Relaxed structures: P-4m2 AlGaAs2(100) [zincblende (110)] on Cmc21 ZrGeTe4(010)

2 cells of AlGaAs2(100) on 1 of ZrGeTe4(010), with [010] along [100]; the film is strained by +0.0% and −2.2% in the plane and +1.0% along its normal. The learned potential PET-MAD placed the film on the substrate, for up to three pairs of terminations. DFT then relaxed up to 6 Å on each side of the interface, with the rest of the substrate held and the rest of the film rigid, and the same atoms of each slab alone.

The interface (12 Al, 24 As, 12 Ga, 6 Ge, 24 Te and 6 Zr atoms), relaxed in r2SCAN+rVV10:
84
Lattice="3.9951 0 0 0 11.0912 0 0 0 61.44" pbc="T T F"
Te 0.006 10.726 6.936
Te 0.002 2.08 8.174
Te 1.993 8.044 8.531
Zr 1.999 0.023 9.057
Te 1.996 4.697 10.176
Ge 3.994 7.691 10.292
Ge 1.997 2.131 10.976
Te 0.003 10.258 11.095
Zr 0 5.552 12.201
Te 0 2.52 12.72
Te 1.998 7.613 13.052
Te 1.998 5.219 14.385
Te 1.998 10.764 14.978
Te 1.998 2.068 16.311
Te 0 8.065 16.643
Zr 0 0.006 17.162
Te 0 4.695 18.295
Ge 1.998 7.665 18.394
Ge 0 2.119 19.097
Te 1.998 10.241 19.196
Zr 1.998 5.552 20.329
Te 1.998 2.52 20.847
Te 0 7.613 21.18
Te 0 5.219 22.513
Te 0 10.764 23.106
Te 0 2.068 24.439
Te 1.998 8.065 24.771
Zr 1.988 11.088 25.263
Te 2.003 4.814 26.602
Ge 0.005 7.717 26.582
Ge 1.936 2.155 27.081
Te 0.002 10.304 27.297
Zr 0.019 5.568 28.704
Te 3.883 2.425 28.849
Te 2.169 7.785 29.41
Te 2.012 4.362 30.656
As 0.714 0.472 31.803
Al 2.843 7.447 31.995
Al 2.689 1.784 32.256
As 0.903 6.071 32.37
Ga 0.859 10.376 33.934
As 2.877 8.915 33.979
As 2.797 3.254 34.207
Ga 0.803 4.621 34.324
As 0.836 0.482 36.112
Al 2.814 7.555 36.065
Al 2.829 1.862 36.196
As 0.813 6.151 36.187
As 2.822 3.304 38.161
Ga 0.824 4.71 38.161
As 2.822 8.85 38.161
Ga 0.824 10.255 38.161
As 0.826 0.553 40.179
Al 2.823 1.936 40.179
As 0.826 6.099 40.179
Al 2.823 7.482 40.179
As 2.822 3.304 42.197
Ga 0.824 4.71 42.197
As 2.822 8.85 42.197
Ga 0.824 10.255 42.197
As 0.826 0.553 44.215
Al 2.823 1.936 44.215
As 0.826 6.099 44.215
Al 2.823 7.482 44.215
As 2.822 3.304 46.233
Ga 0.824 4.71 46.232
As 2.822 8.85 46.233
Ga 0.824 10.255 46.232
As 0.826 0.553 48.25
Al 2.823 1.936 48.251
As 0.826 6.099 48.25
Al 2.823 7.482 48.251
Ga 0.828 4.69 50.241
Ga 0.828 10.236 50.241
As 2.826 3.277 50.292
As 2.826 8.822 50.292
As 0.829 0.555 52.252
As 0.829 6.101 52.252
Al 2.828 1.949 52.387
Al 2.828 7.494 52.387
Ga 0.823 4.288 53.843
Ga 0.823 9.834 53.843
As 2.822 3.133 54.547
As 2.822 8.678 54.547

The strained slab of P-4m2 AlGaAs2(100) [zincblende (110)] alone (12 Al, 24 As and 12 Ga atoms), relaxed in r2SCAN+rVV10:
48
Lattice="3.9951 0 0 0 11.0912 0 0 0 35.84" pbc="T T F"
As 0.806 0.372 6.564
As 0.806 5.918 6.564
Al 2.803 1.545 7.235
Al 2.804 7.091 7.235
Ga 0.807 4.759 8.747
Ga 0.807 10.304 8.747
As 2.805 3.343 8.848
As 2.805 8.888 8.848
As 0.808 0.549 10.833
As 0.808 6.095 10.833
Al 2.805 1.954 10.873
Al 2.805 7.499 10.873
As 2.806 3.334 12.877
Ga 0.808 4.739 12.876
As 2.806 8.879 12.877
Ga 0.808 10.285 12.876
As 0.81 0.583 14.894
Al 2.807 1.966 14.895
As 0.81 6.129 14.894
Al 2.807 7.511 14.895
As 2.806 3.334 16.912
Ga 0.808 4.739 16.912
As 2.806 8.879 16.912
Ga 0.808 10.285 16.912
As 0.81 0.583 18.93
Al 2.807 1.966 18.93
As 0.81 6.129 18.93
Al 2.807 7.511 18.93
As 2.806 3.334 20.948
Ga 0.808 4.739 20.948
As 2.806 8.879 20.948
Ga 0.808 10.285 20.948
As 0.81 0.583 22.966
Al 2.807 1.966 22.966
As 0.81 6.129 22.966
Al 2.807 7.511 22.966
As 2.81 3.307 25.008
Ga 0.813 4.72 24.956
As 2.81 8.852 25.008
Ga 0.813 10.265 24.956
As 0.813 0.585 26.968
As 0.813 6.13 26.968
Al 2.812 1.978 27.102
Al 2.812 7.524 27.102
Ga 0.807 4.318 28.559
Ga 0.807 9.863 28.559
As 2.806 3.162 29.263
As 2.806 8.708 29.263

The interface (12 Al, 24 As, 12 Ga, 6 Ge, 24 Te and 6 Zr atoms), relaxed in r2SCAN+rVV10:
84
Lattice="3.9951 0 0 0 11.0912 0 0 0 61.44" pbc="T T F"
Te 0.006 10.726 6.565
Te 0.002 2.08 7.802
Te 1.993 8.044 8.159
Zr 1.999 0.023 8.685
Te 1.996 4.697 9.805
Ge 3.994 7.691 9.921
Ge 1.997 2.131 10.604
Te 0.003 10.258 10.723
Zr 0 5.552 11.83
Te 0 2.52 12.348
Te 1.998 7.613 12.681
Te 1.998 5.219 14.014
Te 1.998 10.764 14.607
Te 1.998 2.068 15.94
Te 0 8.065 16.272
Zr 0 0.006 16.79
Te 0 4.695 17.924
Ge 1.998 7.665 18.023
Ge 0 2.119 18.725
Te 1.998 10.241 18.824
Zr 1.998 5.552 19.958
Te 1.998 2.52 20.476
Te 0 7.613 20.808
Te 0 5.219 22.142
Te 0 10.764 22.734
Te 0 2.068 24.067
Te 1.998 8.065 24.4
Zr 1.998 0.008 24.916
Te 2.002 4.699 26.042
Ge 0.001 7.673 26.146
Ge 1.999 2.123 26.839
Te 0.001 10.245 26.948
Zr 0.005 5.556 28.067
Te 0.002 2.507 28.591
Te 2.006 7.612 28.861
Te 2.001 5.272 30.309
As 0.043 8.34 32.205
As 0.057 2.737 32.256
Ga 2.041 7.061 32.733
Ga 2.053 1.558 32.932
Al 0.053 3.97 34.409
Al 0.05 9.458 34.372
As 2.05 5.37 34.481
As 2.048 10.865 34.523
Ga 2.049 1.209 36.519
As 0.051 2.614 36.469
Ga 2.05 6.751 36.506
As 0.052 8.156 36.469
Al 0.051 3.972 38.508
As 2.049 5.355 38.508
Al 0.051 9.518 38.508
As 2.049 10.901 38.508
Ga 2.047 1.199 40.525
As 0.05 2.604 40.526
Ga 2.047 6.744 40.525
As 0.05 8.15 40.526
Al 0.051 3.972 42.544
As 2.049 5.355 42.543
Al 0.051 9.518 42.544
As 2.049 10.901 42.543
Ga 2.047 1.199 44.561
As 0.05 2.604 44.561
Ga 2.047 6.744 44.561
As 0.05 8.15 44.561
Al 0.051 3.972 46.58
As 2.049 5.355 46.579
Al 0.051 9.518 46.58
As 2.049 10.901 46.579
Ga 2.047 1.199 48.597
As 0.05 2.604 48.597
Ga 2.047 6.744 48.597
As 0.05 8.15 48.597
Al 0.05 3.987 50.599
As 2.048 5.384 50.632
Al 0.05 9.533 50.599
As 2.048 10.929 50.632
As 0.054 2.599 52.614
As 0.054 8.144 52.614
Ga 2.053 1.185 52.718
Ga 2.053 6.731 52.718
Al 0.045 4.395 54.229
Al 0.045 9.941 54.229
As 2.044 0.022 54.897
As 2.044 5.567 54.897

The strained slab of P-4m2 AlGaAs2(100) [zincblende (110)] alone (12 Al, 24 As and 12 Ga atoms), relaxed in r2SCAN+rVV10:
48
Lattice="3.9951 0 0 0 11.0912 0 0 0 35.84" pbc="T T F"
As 0.054 2.763 6.571
As 0.054 8.309 6.571
Ga 2.051 1.603 7.273
Ga 2.051 7.149 7.274
Al 0.054 3.943 8.736
Al 0.054 9.489 8.737
As 2.052 5.343 8.866
As 2.052 10.889 8.866
As 0.053 2.612 10.827
As 0.053 8.158 10.827
Ga 2.051 1.203 10.882
Ga 2.051 6.749 10.882
Al 0.053 3.961 12.872
As 2.051 5.344 12.872
Al 0.053 9.507 12.872
As 2.051 10.89 12.872
Ga 2.049 1.188 14.89
As 0.052 2.593 14.89
Ga 2.049 6.733 14.89
As 0.052 8.139 14.89
Al 0.053 3.961 16.908
As 2.051 5.344 16.908
Al 0.053 9.507 16.908
As 2.051 10.89 16.908
Ga 2.049 1.188 18.925
As 0.052 2.593 18.926
Ga 2.049 6.733 18.925
As 0.052 8.139 18.926
Al 0.053 3.961 20.944
As 2.051 5.344 20.944
Al 0.053 9.507 20.944
As 2.051 10.89 20.944
Ga 2.049 1.188 22.961
As 0.052 2.593 22.962
Ga 2.049 6.733 22.961
As 0.052 8.139 22.962
Al 0.052 3.976 24.963
As 2.05 5.373 24.996
Al 0.052 9.522 24.963
As 2.05 10.918 24.996
As 0.056 2.587 26.978
As 0.056 8.133 26.978
Ga 2.055 1.174 27.083
Ga 2.055 6.72 27.083
Al 0.047 4.384 28.594
Al 0.047 9.93 28.594
As 2.046 0.011 29.261
As 2.046 5.557 29.261
